Relaxed crystal structures

Y6MgSi2S14 (P3), relaxed in r2SCAN:
{"group": "P3", "cell": {"a": 9.881, "c": 5.664}, "sites": [["Y", "3d", 0.1291, 0.3573, 0], ["Y", "3d", 0.359, 0.2297, 0.5063], ["Mg", "1a", 0, 0, 0.2823], ["Si", "1b", "1/3", "2/3", 0.411], ["Si", "1c", "2/3", "1/3", 0.9194], ["S", "1b", "1/3", "2/3", 0.7813], ["S", "1c", "2/3", "1/3", 0.289], ["S", "3d", 0.0905, 0.2504, 0.526], ["S", "3d", 0.107, 0.5845, 0.2633], ["S", "3d", 0.2502, 0.1575, 0.0425], ["S", "3d", 0.5222, 0.1073, 0.77]]}

Tl4SiS4 (Cc), relaxed in r2SCAN:
{"group": "Cc", "cell": {"a": 12.738, "b": 11.424, "c": 7.651, "beta": 113.56}, "sites": [["Tl", "4a", 0, 0.0044, 0], ["Tl", "4a", 0.0954, 0.2822, 0.4637], ["Tl", "4a", 0.1639, 0.3708, 0.9923], ["Tl", "4a", 0.3074, 0.1114, 0.9146], ["Si", "4a", 0.3792, 0.2087, 0.447], ["S", "4a", 0.2149, 0.1454, 0.2627], ["S", "4a", 0.3591, 0.3425, 0.6241], ["S", "4a", 0.4604, 0.2765, 0.2733], ["S", "4a", 0.4779, 0.0674, 0.6196]]}

CsSmSiS4 (P212121), relaxed in r2SCAN:
{"group": "P2_12_12_1", "cell": {"a": 6.457, "b": 6.763, "c": 17.853}, "sites": [["Cs", "4a", -0.0128, 0.0076, 0.0324], ["Sm", "4a", 0.2081, 0.5196, 0.7279], ["Si", "4a", 0.2107, 0.0163, 0.3331], ["S", "4a", 0.0486, 0.5124, 0.0958], ["S", "4a", 0.0714, 0.754, 0.8545], ["S", "4a", 0.108, 0.2459, 0.8454], ["S", "4a", 0.1145, 0.067, 0.221]]}

CsHoSiS4 (P212121), relaxed in r2SCAN:
{"group": "P2_12_12_1", "cell": {"a": 6.35, "b": 6.694, "c": 17.778}, "sites": [["Cs", "4a", -0.0095, 0.0079, 0.0314], ["Ho", "4a", 0.2087, 0.5212, 0.7282], ["Si", "4a", 0.2097, 0.018, 0.3309], ["S", "4a", 0.054, 0.513, 0.0978], ["S", "4a", 0.0665, 0.7517, 0.8516], ["S", "4a", 0.104, 0.246, 0.8419], ["S", "4a", 0.1047, 0.0759, 0.22]]}

KLaSiSe4 (P21), relaxed in r2SCAN:
{"group": "P2_1", "cell": {"a": 6.873, "b": 7.042, "c": 9.044, "beta": 107.56}, "sites": [["K", "2a", 0.2354, 0, 0.4353], ["La", "2a", 0.2686, 0.0126, 0.9475], ["Si", "2a", 0.2846, 0.4818, 0.1845], ["Se", "2a", 0.0898, 0.4801, 0.3442], ["Se", "2a", 0.0962, 0.4426, 0.9315], ["Se", "2a", 0.4802, 0.744, 0.7655], ["Se", "2a", 0.4812, 0.7479, 0.22]]}

Pb2SiS4 (P21/c), relaxed in r2SCAN:
{"group": "P2_1/c", "cell": {"a": 6.638, "b": 6.823, "c": 16.861, "beta": 108.55}, "sites": [["Pb", "4e", 0.2437, 0.295, 0.0215], ["Pb", "4e", 0.2641, 0.1739, 0.7897], ["Si", "4e", 0.2104, 0.7419, 0.3977], ["S", "4e", -0.0056, 0.489, 0.1396], ["S", "4e", -0.0154, 0.51, 0.6243], ["S", "4e", 0.3807, 0.7222, 0.0273], ["S", "4e", 0.42, 0.7161, 0.3251]]}
